Relaxed surfaces of MgB36N36 (P-3m1)

Miller indices refer to the conventional cell with roughly a = 7.5 Å, c = 16.3 Å. A slab's termination, or an adsorbate's site, needn't be the most stable one. Unless it was free, the lattice is the bulk crystal's, which may come from another functional.

A (0001) slab (36 B, 1 Mg and 36 N atoms), relaxed in r2SCAN+rVV10:
73
Lattice="7.5007 0 0 -3.7503 6.4958 0 0 0 27.7134" pbc="T T F"
N 1.25 0.722 7.11
N 3.75 0.722 7.11
N 6.251 0.722 7.11
B 0 1.444 7.112
B 2.5 1.444 7.112
B 5 1.444 7.112
N 0 2.887 7.11
N 2.5 2.887 7.11
N 5 2.887 7.11
B -1.25 3.609 7.112
B 1.25 3.609 7.112
B 3.75 3.609 7.112
N -1.25 5.052 7.11
N 1.25 5.052 7.11
N 3.75 5.052 7.11
B -2.5 5.774 7.112
B 0 5.774 7.112
B 2.5 5.774 7.112
B 1.251 0.722 10.399
B 3.75 0.722 10.412
B 6.25 0.722 10.399
N 0 1.443 10.398
N 2.5 1.444 10.411
N 5 1.444 10.411
B 0 2.888 10.409
B 2.5 2.887 10.412
B 5.001 2.887 10.412
N -1.25 3.609 10.414
N 1.25 3.609 10.414
N 3.75 3.609 10.411
B -1.249 5.052 10.409
B 1.249 5.052 10.409
B 3.75 5.052 10.399
N -2.5 5.774 10.398
N 0 5.774 10.414
N 2.5 5.774 10.398
Mg 0 0 13.857
N 1.25 0.722 17.316
N 3.75 0.722 17.299
N 6.251 0.722 17.316
B 0 1.444 17.314
B 2.501 1.444 17.304
B 5 1.444 17.304
N 0 2.887 17.303
N 2.5 2.887 17.299
N 5 2.887 17.299
B -1.25 3.609 17.301
B 1.25 3.609 17.301
B 3.75 3.608 17.304
N -1.25 5.052 17.303
N 1.25 5.052 17.303
N 3.75 5.052 17.316
B -2.5 5.774 17.314
B 0 5.774 17.301
B 2.5 5.774 17.314
B 1.25 0.722 20.601
B 3.75 0.722 20.601
B 6.251 0.722 20.601
N 0 1.443 20.604
N 2.5 1.443 20.604
N 5 1.443 20.604
B 0 2.887 20.601
B 2.5 2.887 20.601
B 5 2.887 20.601
N -1.25 3.609 20.603
N 1.25 3.609 20.603
N 3.75 3.609 20.604
B -1.25 5.052 20.601
B 1.25 5.052 20.601
B 3.75 5.052 20.601
N -2.5 5.774 20.604
N 0 5.774 20.603
N 2.5 5.774 20.604
